Relaxed structures from a DFT study of an O vacancy near the interface of amorphous HfO2 on amorphous In3GaZn2O8

They can include metastable forms and reference structures, such as a clean host or a free molecule. Learned potentials proposed many of the starting structures, and made any amorphous part.

A periodic cell (Ga10Hf40In30O159Zn20, charge +1, net moment 1 μB), relaxed in HSE06:
259
Lattice="11 0 0 0 11 0 0 0 26.6804" pbc="T T T"
O 4.335 5.773 0.336
In 1.716 9.242 0.275
O 5.038 0.028 0.548
O 3.472 8.283 0.737
Ga 0.835 4.069 0.759
O 10.517 5.394 0.932
In 9.648 1.818 0.955
Zn 5.05 1.893 1.09
O 0.402 7.787 1.136
O 7.014 5.313 1.436
Zn 6.905 7.409 1.435
O 7.444 9.65 1.471
O 8.861 7.348 1.606
In 9.623 9.396 1.801
In 1.897 0.942 1.944
O 0.589 2.59 1.921
O 0.71 10.209 1.926
O 1.934 5.047 1.999
In 4.842 9.515 1.969
In 3.657 6.519 2.113
Zn 7.212 0.423 2.225
In 8.883 5.265 2.341
O 3.547 2.167 2.417
Zn 5.917 4.132 2.44
Ga 0.726 6.451 2.407
O 9.235 0.41 2.489
O 6.414 2.282 2.525
O 9.155 3.211 2.782
O 5.373 7.625 2.779
O 3.116 10.416 2.961
Zn 3.01 3.81 3.302
O 2.114 7.341 3.285
O 4.593 5.034 3.467
O 5.792 10.709 3.537
O 10.498 5.931 3.671
In 1.549 9.237 3.722
Zn 4.254 0.878 3.802
O 10.27 9.102 3.909
Zn 7.748 2.414 3.961
In 10.978 3.406 3.993
O 7.886 5.628 4.244
O 0.646 1.329 4.308
In 9.954 0.134 4.519
In 5.765 6.566 4.665
In 9.228 7.384 4.652
O 1.848 3.933 4.825
O 7.269 8.081 4.904
O 8.018 0.669 4.96
In 6.641 9.936 5.306
O 3.494 1.414 5.447
O 7.045 3.078 5.682
O 9.773 3.661 5.656
O 3.848 6.883 5.742
Ga 8.065 4.643 5.842
O 1.853 9.194 5.79
In 1.528 1.298 6.218
In 2.625 5.228 6.252
O 4.726 9.752 6.29
O 6.294 5.484 6.364
O 10.683 0.068 6.538
O 9.864 7.94 6.543
Ga 3.397 8.466 6.531
Ga 4.262 0.469 6.821
In 7.62 1.419 6.939
Zn 5.49 3.584 6.889
Zn 0.281 9.19 6.941
O 7.408 10.36 7.218
O 5.568 1.572 7.441
O 8.765 5.32 7.449
O 0.969 5.498 7.419
O 3.842 4.256 7.571
In 10.51 3.965 7.662
O 2.731 0.404 7.81
O 0.834 2.3 7.945
Ga 9.091 7.066 7.911
O 9.043 2.282 8.111
Zn 6.424 5.988 8.188
O 3.018 8.171 8.363
In 10.321 0.57 8.579
O 7.499 7.57 8.75
O 6.363 4.051 8.857
O 0.528 9.741 8.854
Zn 1.253 6.502 9.017
In 7.039 9.743 9.132
O 10.332 7 9.267
Zn 5.407 1.266 9.443
Zn 2.086 2.075 9.422
In 2.63 10.021 9.372
In 4.374 4.408 9.641
O 4.904 10.345 9.636
O 9.086 10.014 9.742
O 7.274 1.098 9.777
In 8.036 3.3 9.786
O 10.035 4.223 9.799
O 3.997 2.415 9.931
O 5.323 6.377 9.935
O 2.648 5.575 10.138
In 3.587 7.426 10.318
Ga 10.546 8.773 10.254
O 10.454 1.211 10.526
O 2.313 0.481 10.75
O 1.308 7.836 10.667
Ga 9.798 5.88 10.797
In 7.1 7.093 10.937
O 1.678 2.993 11.212
O 8.004 5.272 11.184
O 6.576 9.036 11.151
In 8.589 0.549 11.298
O 9.195 7.66 11.324
O 3.525 8.98 11.635
Ga 5.077 10.053 11.612
In 10.637 3.034 11.65
O 8.517 2.687 11.778
Zn 0.776 0.361 11.882
In 3.576 1.925 11.968
O 10.897 9.627 12.035
O 4.1 4.135 12.062
In 2.08 4.84 12.086
O 5.393 0.827 12.249
O 10.898 5.221 12.152
In 1.438 8.286 12.745
Zn 8.093 4.229 12.932
O 8.097 10.607 13.037
In 9.184 8.751 13.106
O 10.812 1.481 13.166
Ga 5.015 5.198 13.24
O 2.295 6.457 13.422
O 2.618 0.975 13.563
O 5.212 9.794 13.666
O 6.404 4.144 13.76
O 1.235 3.878 13.92
O 10.722 7.531 13.881
O 7.699 7.558 13.928
Zn 5.917 8.044 14.094
Hf 6.362 0.393 14.225
O 9.288 4.606 14.396
Hf 0.094 5.617 14.377
Zn 3.381 10.349 14.377
Zn 9.804 0.71 14.75
Hf 1.2 2.019 14.699
O 2.266 8.752 14.672
O 4.342 5.316 14.979
O 5.24 1.927 15.068
O 8.067 0.459 15.385
Hf 3.107 6.97 15.394
O 0.501 10.93 15.389
Zn 8.314 6.702 15.535
O 10.462 2.419 15.689
Hf 5.852 3.903 15.746
O 4.889 7.961 15.7
O 1.528 5.819 15.935
O 2.48 2.397 16.227
O 10.046 5.975 16.236
O 5.837 10.748 16.154
O 3.116 10.741 16.309
O 7.521 2.826 16.355
Hf 9.297 3.891 16.416
O 6.967 5.463 16.363
Hf 1.376 9.734 16.693
Hf 4.346 1.241 16.838
O 7.655 7.965 17.005
Hf 5.811 8.945 17.229
Hf 7.796 0.949 17.323
O 4.709 3.396 17.314
O 2.478 7.835 17.286
O 10.8 8.304 17.39
O 0.12 4.114 17.619
Hf 0.641 6.431 17.69
O 9.468 10.702 17.664
Hf 1.995 3.328 17.913
O 8.64 4.667 18.198
O 5.95 1.279 18.307
O 9.232 2.083 18.27
Hf 7.088 6.022 18.337
Hf 9.038 8.822 18.333
O 5.32 7.396 18.441
O 4.496 9.9 18.542
O 7.216 10.029 18.519
O 1.288 10.681 18.48
O 3.369 1.916 18.674
O 2.179 5.17 18.746
O 0.897 2.137 19.13
Hf 10.482 0.571 19.241
O 5.989 4.814 19.32
Hf 5.246 3.006 19.444
Hf 10.037 3.685 19.447
Hf 3.624 8.151 19.415
O 10.681 5.882 19.522
O 8.347 7.201 19.48
O 1.504 7.719 19.757
O 10.02 9.5 19.991
Hf 5.896 10.703 20.043
Hf 2.5 0.686 20.082
O 6.821 2.438 20.515
O 4.513 1.038 20.723
O 9.831 1.949 20.716
O 8.696 4.516 20.73
Hf 1.527 5.781 20.659
O 3.628 6.568 20.674
O 2.715 9.719 20.745
O 5.071 9.037 20.919
O 0.642 0.194 21.006
O 0.476 3.998 21.045
Hf 9.294 6.355 21.142
O 4.314 3.693 21.157
Hf 0.707 9.082 21.195
O 7.324 10.642 21.391
O 2.305 1.932 21.715
O 0.103 6.987 21.891
Hf 7.482 3.486 22.004
Hf 0.325 2.15 22.082
O 8.038 7.616 22.103
Hf 4.396 5.493 22.241
O 6.412 5.21 22.402
O 2.259 5.637 22.551
Hf 3.901 9.144 22.608
Hf 4.153 2.149 22.657
Hf 8.21 9.528 22.675
O 1.961 8.567 22.828
O 10.224 9.41 22.802
O 4.211 0.038 23.13
O 8.862 5.368 23.085
O 6.193 2.357 23.269
O 8.884 2.621 23.29
O 4.795 7.377 23.284
O 4.035 4.047 23.642
O 0.602 0.678 23.729
O 0.424 3.248 23.823
Hf 7.27 6.585 23.808
Hf 1.351 6.872 23.832
O 7.289 8.643 24.276
O 8.617 10.912 24.27
O 3.209 1.825 24.569
Hf 9.719 4.212 24.554
Hf 7.532 1.706 24.688
Hf 10.519 10.25 24.694
O 10.936 5.914 24.917
O 3.746 9.207 24.86
O 6.139 0.193 24.96
O 5.76 5.81 25.009
O 2.812 6.311 25.056
Hf 4.13 0.12 25.274
Hf 1.173 1.905 25.264
O 0.595 8.508 25.252
O 8.045 3.506 25.502
O 8.419 6.251 25.499
Hf 3.85 4.342 25.607
Hf 4.492 7.396 25.597
Hf 7.308 9.884 26.076
O 10.851 0.572 26.202
O 10.599 3.127 26.214
O 9.31 9.145 26.228
O 2.167 3.514 26.288
Zn 6.766 4.696 26.308
O 5.276 3.194 26.396
Hf 10.035 7.11 26.368
O 2.38 0.293 26.52
O 6.042 8.309 26.567
O 7.945 0.964 26.659

A periodic cell (Ga10Hf40In30O159Zn20), relaxed in HSE06:
259
Lattice="11 0 0 0 11 0 0 0 26.6804" pbc="T T T"
O 4.335 5.772 0.327
In 1.721 9.244 0.269
O 5.042 0.027 0.541
O 3.478 8.284 0.73
Ga 0.841 4.072 0.752
O 10.521 5.396 0.92
In 9.646 1.822 0.954
Zn 5.07 1.893 1.094
O 0.403 7.791 1.126
O 7.017 5.309 1.433
Zn 6.907 7.406 1.433
O 7.447 9.658 1.467
O 8.863 7.35 1.59
In 9.628 9.399 1.797
In 1.908 0.946 1.946
O 0.599 2.591 1.913
O 0.718 10.213 1.915
O 1.94 5.049 1.992
In 4.851 9.518 1.97
In 3.666 6.516 2.11
Zn 7.223 0.413 2.269
In 8.889 5.268 2.337
O 3.56 2.17 2.419
Ga 0.735 6.456 2.397
O 9.242 0.412 2.491
O 6.432 2.281 2.53
Zn 5.94 4.132 2.468
O 9.162 3.211 2.761
O 5.377 7.625 2.775
O 3.123 10.417 2.953
Zn 3.023 3.812 3.313
O 2.12 7.351 3.269
O 4.601 5.038 3.464
O 5.798 10.703 3.548
O 10.501 5.939 3.656
In 1.552 9.244 3.721
Zn 4.26 0.872 3.811
O 10.275 9.107 3.893
Zn 7.774 2.42 3.979
In 10.991 3.4 3.987
O 7.885 5.63 4.232
O 0.659 1.322 4.301
In 9.96 0.134 4.53
In 9.239 7.386 4.648
In 5.768 6.578 4.68
O 1.851 3.958 4.822
O 7.282 8.096 4.878
O 8.027 0.671 4.975
In 6.659 9.942 5.337
O 3.489 1.412 5.445
O 9.767 3.641 5.624
O 7.042 3.081 5.682
O 3.841 6.894 5.74
Ga 8.055 4.647 5.837
O 1.861 9.21 5.782
In 1.53 1.292 6.227
In 2.615 5.24 6.28
O 4.729 9.767 6.273
O 6.295 5.492 6.368
O 10.697 0.064 6.538
O 9.921 7.928 6.516
Ga 3.404 8.483 6.532
Ga 4.265 0.477 6.828
Zn 5.493 3.618 6.912
In 7.605 1.434 6.975
Zn 0.307 9.189 6.964
O 7.384 10.387 7.253
O 5.552 1.602 7.438
O 8.801 5.319 7.408
O 0.952 5.499 7.438
O 3.829 4.266 7.589
In 10.497 3.958 7.652
O 2.733 0.399 7.812
O 0.848 2.313 7.944
Ga 9.084 7.074 7.87
O 9.067 2.298 8.091
Zn 6.419 6.027 8.228
O 3.032 8.221 8.354
O 7.474 7.606 8.542
In 10.312 0.577 8.575
O 6.361 4.088 8.841
O 0.511 9.752 8.873
Zn 1.164 6.435 9.088
In 7.029 9.577 9.125
O 10.273 7.029 9.277
Zn 5.421 1.263 9.442
Zn 2.098 2.101 9.428
In 2.626 10.039 9.399
O 4.939 10.357 9.621
In 4.383 4.426 9.666
O 9.047 10.04 9.735
O 7.283 1.263 9.777
In 8.024 3.341 9.799
O 10.003 4.268 9.802
O 4.011 2.428 9.942
O 5.307 6.398 9.928
O 2.626 5.572 10.141
In 3.558 7.428 10.279
Ga 10.488 8.773 10.258
O 10.449 1.232 10.515
O 1.268 7.819 10.669
O 2.313 0.519 10.752
Ga 9.699 5.93 10.829
O 6.541 8.979 11.137
O 1.682 3.02 11.217
O 7.952 5.263 11.221
In 8.557 0.582 11.261
O 9.102 7.675 11.347
In 6.803 6.965 11.462
In 10.64 3.069 11.629
O 3.482 9.021 11.564
Ga 5.079 10.047 11.591
O 8.549 2.694 11.799
Zn 0.759 0.378 11.853
In 3.603 1.967 11.983
O 10.879 9.642 12.023
O 4.123 4.187 12.079
In 2.096 4.854 12.106
O 10.875 5.251 12.149
O 5.395 0.82 12.246
In 1.414 8.295 12.735
Zn 8.088 4.178 12.957
O 8.07 10.642 13.001
In 9.171 8.787 13.102
O 10.825 1.492 13.157
Ga 5.106 5.338 13.188
O 2.269 6.475 13.431
O 2.637 1.004 13.57
O 5.197 9.766 13.647
O 6.384 4.119 13.742
O 1.223 3.896 13.921
O 10.712 7.554 13.887
O 7.696 7.672 13.999
Zn 5.801 7.91 13.973
Hf 6.358 0.357 14.2
O 9.273 4.635 14.403
Hf 0.081 5.638 14.366
Zn 3.382 10.354 14.358
Zn 9.797 0.731 14.726
Hf 1.196 2.033 14.682
O 2.259 8.761 14.67
O 4.348 5.324 14.949
O 5.24 1.909 15.056
O 8.071 0.43 15.372
Hf 3.108 6.956 15.378
O 0.496 10.943 15.385
Zn 8.312 6.717 15.525
O 10.447 2.432 15.674
Hf 5.826 3.908 15.695
O 4.885 7.954 15.678
O 1.523 5.822 15.935
O 2.472 2.4 16.22
O 10.041 5.985 16.244
O 5.84 10.744 16.153
O 7.514 2.816 16.339
O 6.977 5.443 16.345
O 3.115 10.744 16.3
Hf 9.276 3.897 16.405
Hf 1.377 9.737 16.668
Hf 4.351 1.243 16.82
O 7.645 7.942 17.026
Hf 5.808 8.929 17.193
Hf 7.79 0.944 17.299
O 4.71 3.387 17.299
O 2.482 7.833 17.291
O 10.798 8.307 17.386
O 0.112 4.11 17.615
Hf 0.634 6.434 17.68
O 9.465 10.696 17.657
Hf 1.989 3.326 17.903
O 8.632 4.658 18.201
O 5.948 1.273 18.3
O 9.227 2.073 18.267
Hf 7.083 6.017 18.316
Hf 9.031 8.819 18.327
O 5.308 7.386 18.421
O 4.496 9.885 18.528
O 7.214 10.022 18.507
O 1.286 10.678 18.47
O 3.365 1.919 18.668
O 2.175 5.167 18.742
O 0.891 2.132 19.122
Hf 10.478 0.565 19.228
O 5.98 4.816 19.311
Hf 5.243 3.004 19.423
Hf 10.032 3.676 19.435
Hf 3.614 8.142 19.38
O 10.677 5.877 19.519
O 8.342 7.191 19.478
O 1.493 7.714 19.751
O 10.013 9.493 19.989
Hf 5.894 10.692 20.021
Hf 2.498 0.68 20.066
O 6.817 2.443 20.506
Hf 1.523 5.778 20.648
O 4.512 1.029 20.711
O 9.829 1.94 20.712
O 8.702 4.508 20.732
O 3.622 6.569 20.663
O 2.714 9.712 20.731
O 5.073 9.031 20.908
O 0.643 0.189 20.997
O 0.477 3.991 21.038
O 4.312 3.689 21.145
Hf 9.292 6.351 21.131
Hf 0.706 9.079 21.184
O 7.32 10.637 21.379
O 2.306 1.926 21.703
O 0.099 6.984 21.887
Hf 7.476 3.485 21.994
Hf 0.326 2.146 22.069
O 8.038 7.616 22.098
Hf 4.394 5.49 22.223
O 6.41 5.212 22.393
O 2.257 5.635 22.543
Hf 4.154 2.144 22.642
Hf 3.904 9.14 22.588
Hf 8.209 9.529 22.665
O 1.962 8.565 22.818
O 10.223 9.409 22.796
O 4.212 0.034 23.12
O 8.858 5.369 23.083
O 6.191 2.355 23.262
O 8.88 2.622 23.284
O 4.795 7.375 23.275
O 4.036 4.046 23.63
O 0.603 0.677 23.722
O 0.421 3.244 23.814
Hf 7.268 6.588 23.801
Hf 1.352 6.872 23.821
O 7.287 8.647 24.268
O 8.617 10.915 24.258
Hf 9.719 4.212 24.545
O 3.208 1.823 24.555
Hf 7.532 1.708 24.681
Hf 10.517 10.251 24.686
O 10.936 5.915 24.907
O 3.748 9.207 24.853
O 6.14 0.195 24.953
O 5.76 5.808 25.004
O 2.813 6.314 25.047
O 0.596 8.51 25.245
Hf 4.131 0.12 25.265
Hf 1.173 1.904 25.257
O 8.045 3.51 25.495
O 8.417 6.259 25.492
Hf 3.856 4.341 25.596
Hf 4.493 7.398 25.591
Hf 7.307 9.89 26.075
O 10.852 0.573 26.194
O 10.601 3.127 26.208
O 9.309 9.149 26.22
O 2.169 3.517 26.275
Zn 6.762 4.693 26.308
O 5.277 3.185 26.384
Hf 10.035 7.112 26.36
O 2.383 0.298 26.512
O 7.952 0.966 26.644
O 6.047 8.308 26.562

A periodic cell (Ga10Hf40In30O159Zn20), relaxed in HSE06:
259
Lattice="11 0 0 0 11 0 0 0 26.6804" pbc="T T T"
In 1.711 9.264 0.249
O 4.338 5.805 0.324
O 5.021 0.065 0.53
Ga 0.839 4.093 0.749
O 3.469 8.313 0.717
In 9.648 1.843 0.943
O 10.512 5.412 0.911
Zn 5.038 1.92 1.104
O 0.403 7.808 1.112
O 7.034 5.341 1.42
Zn 6.902 7.425 1.42
O 7.421 9.684 1.459
O 8.858 7.376 1.578
In 9.611 9.418 1.777
In 1.906 0.965 1.929
O 0.609 2.614 1.918
In 4.845 9.549 1.944
O 0.702 10.236 1.889
O 1.942 5.09 1.963
In 3.656 6.561 2.098
Zn 7.215 0.461 2.22
In 8.9 5.282 2.342
Zn 5.924 4.17 2.416
Ga 0.731 6.482 2.393
O 9.24 0.429 2.458
O 3.554 2.185 2.456
O 6.443 2.327 2.484
O 9.185 3.228 2.772
O 5.372 7.662 2.758
O 3.111 10.44 2.931
Zn 3.02 3.862 3.28
O 2.111 7.387 3.265
O 4.606 5.074 3.435
O 5.764 10.756 3.516
O 10.495 5.99 3.646
In 1.52 9.279 3.68
Zn 4.198 0.875 3.858
Zn 7.752 2.473 3.941
O 10.25 9.127 3.875
In 0.021 3.367 4.011
O 7.897 5.64 4.235
O 0.677 1.294 4.314
In 9.938 0.152 4.501
In 9.217 7.41 4.628
In 5.749 6.605 4.656
O 1.858 4.034 4.777
O 8.007 0.73 4.892
O 7.266 8.119 4.851
In 6.626 9.974 5.25
O 3.491 1.303 5.553
O 9.811 3.702 5.642
O 7.046 3.112 5.68
O 3.811 6.93 5.684
O 1.846 9.383 5.736
Ga 8.087 4.667 5.846
In 1.548 1.014 6.255
In 2.617 5.27 6.265
O 6.318 5.532 6.332
O 4.779 9.695 6.359
O 10.631 0.015 6.516
O 9.925 7.869 6.513
Ga 3.334 8.501 6.516
In 7.651 1.459 6.909
Zn 5.514 3.558 6.928
Ga 4.274 0.386 6.957
Zn 0.292 9.155 6.961
O 7.553 10.382 7.08
O 5.606 1.51 7.468
O 3.865 4.282 7.543
O 8.791 5.27 7.473
O 1.059 5.473 7.569
In 10.608 3.942 7.661
O 0.889 2.188 7.911
Ga 9.19 6.992 7.901
O 2.773 0.192 7.976
O 9.113 2.305 8.035
Zn 6.352 6.016 8.144
O 2.741 8.107 8.211
In 10.353 0.632 8.562
O 7.561 7.596 8.673
O 6.355 4.044 8.802
In 7.12 9.71 8.917
O 0.362 9.757 8.855
Zn 1.548 6.676 9.081
O 10.379 6.973 9.285
Zn 2.181 1.862 9.363
Zn 5.491 1.263 9.533
In 4.333 4.442 9.604
In 2.455 9.644 9.61
O 7.37 1.274 9.71
In 8.06 3.355 9.745
O 10.086 4.171 9.778
O 5.322 10.249 9.755
O 4.03 2.406 9.9
O 5.403 6.359 9.852
O 8.933 9.968 9.867
Ga 10.441 8.78 10.291
O 2.804 5.744 10.368
O 10.428 1.16 10.536
O 2.317 0.379 10.748
O 1.194 8.034 10.695
Ga 9.876 5.842 10.756
In 7.212 7.062 10.777
O 8.074 5.241 11.118
O 1.663 2.941 11.152
In 8.535 0.604 11.294
O 9.181 7.642 11.35
In 4.182 7.085 11.45
O 3.468 9.031 11.538
In 10.639 3.003 11.62
Ga 5.099 10.017 11.662
O 8.531 2.712 11.792
O 6.105 8.414 11.807
Zn 0.771 0.356 11.9
In 3.554 1.887 11.951
In 2.072 4.756 12.116
O 10.772 9.686 12.132
O 5.404 0.823 12.188
O 4.03 3.952 12.213
O 10.911 5.206 12.153
In 1.311 8.297 12.784
Zn 8.087 4.247 12.918
O 7.886 10.567 12.919
In 9.104 8.771 13.137
O 10.793 1.486 13.181
Ga 4.938 5.229 13.217
O 2.208 6.462 13.44
O 2.557 0.967 13.549
O 6.397 4.251 13.745
O 5.097 9.899 13.745
O 1.213 3.874 13.942
O 10.656 7.518 13.903
Zn 5.891 8.083 13.892
O 7.708 7.664 14.096
Hf 6.331 0.414 14.201
O 9.274 4.61 14.405
Hf 0.081 5.619 14.386
Zn 3.3 10.372 14.395
Hf 1.19 2.023 14.704
O 2.216 8.751 14.69
Zn 9.814 0.724 14.77
O 5.203 1.946 15.044
O 4.299 5.286 15.019
O 8.077 0.389 15.331
Hf 3.11 6.96 15.388
O 0.504 10.941 15.414
Zn 8.318 6.695 15.572
O 4.903 7.96 15.613
O 10.449 2.417 15.708
Hf 5.819 3.922 15.7
O 1.517 5.824 15.949
O 2.478 2.411 16.228
O 5.869 10.8 16.194
O 7.505 2.783 16.306
O 10.035 5.962 16.264
O 3.11 10.752 16.336
Hf 9.257 3.878 16.411
O 6.976 5.426 16.376
Hf 1.372 9.727 16.695
Hf 4.354 1.258 16.836
O 7.628 7.931 17.052
Hf 5.793 8.921 17.165
Hf 7.771 0.912 17.276
O 4.742 3.386 17.321
O 2.499 7.84 17.296
O 10.792 8.299 17.393
O 0.097 4.104 17.628
O 9.458 10.687 17.646
Hf 0.619 6.423 17.689
Hf 1.97 3.325 17.91
O 8.612 4.641 18.209
O 5.949 1.276 18.324
O 9.203 2.061 18.268
Hf 7.069 6.017 18.337
Hf 9.017 8.815 18.331
O 5.292 7.384 18.398
O 4.496 9.878 18.519
O 7.207 10.017 18.498
O 1.271 10.669 18.489
O 3.356 1.928 18.672
O 2.165 5.165 18.746
O 0.878 2.124 19.126
Hf 10.458 0.563 19.231
O 5.965 4.833 19.349
Hf 5.242 3.01 19.435
Hf 10.011 3.669 19.439
Hf 3.608 8.143 19.373
O 10.665 5.877 19.524
O 8.336 7.189 19.487
O 1.485 7.715 19.748
O 9.996 9.499 19.993
Hf 5.883 10.693 20.007
Hf 2.485 0.688 20.069
O 6.81 2.459 20.524
O 4.505 1.034 20.709
O 9.816 1.94 20.715
O 8.696 4.513 20.739
Hf 1.514 5.779 20.651
O 3.612 6.571 20.658
O 2.708 9.719 20.726
O 5.064 9.03 20.902
O 0.631 0.193 21.001
O 0.468 3.992 21.037
Hf 9.288 6.354 21.136
O 4.295 3.695 21.151
Hf 0.699 9.086 21.178
O 7.313 10.641 21.363
O 2.297 1.931 21.705
O 0.095 6.99 21.889
Hf 7.468 3.503 22.006
Hf 0.316 2.151 22.068
O 8.036 7.625 22.096
Hf 4.386 5.499 22.22
O 6.401 5.229 22.395
O 2.251 5.643 22.544
Hf 4.147 2.155 22.639
Hf 3.895 9.153 22.579
Hf 8.203 9.541 22.653
O 1.953 8.576 22.812
O 10.217 9.42 22.79
O 4.211 0.045 23.113
O 8.848 5.376 23.084
O 6.183 2.372 23.273
O 8.877 2.632 23.286
O 4.779 7.389 23.274
O 4.032 4.06 23.634
O 0.601 0.688 23.717
O 0.415 3.255 23.812
Hf 7.262 6.603 23.798
Hf 1.344 6.885 23.817
O 8.609 10.927 24.248
O 7.277 8.662 24.258
O 3.202 1.833 24.547
Hf 9.717 4.223 24.544
Hf 7.529 1.72 24.68
Hf 10.51 10.266 24.675
O 3.729 9.225 24.848
O 6.135 0.206 24.947
O 10.929 5.927 24.903
O 5.753 5.826 24.999
O 2.803 6.329 25.049
O 0.585 8.525 25.233
Hf 4.125 0.136 25.256
Hf 1.171 1.917 25.252
O 8.043 3.522 25.497
O 8.409 6.278 25.487
Hf 3.849 4.369 25.597
Hf 4.485 7.419 25.579
Hf 7.303 9.902 26.06
O 10.842 0.591 26.182
O 10.602 3.144 26.209
O 9.302 9.166 26.211
O 2.168 3.528 26.275
Zn 6.765 4.716 26.298
O 5.264 3.222 26.404
Hf 10.029 7.126 26.356
O 2.373 0.32 26.502
O 7.947 0.979 26.64
O 6.037 8.331 26.55
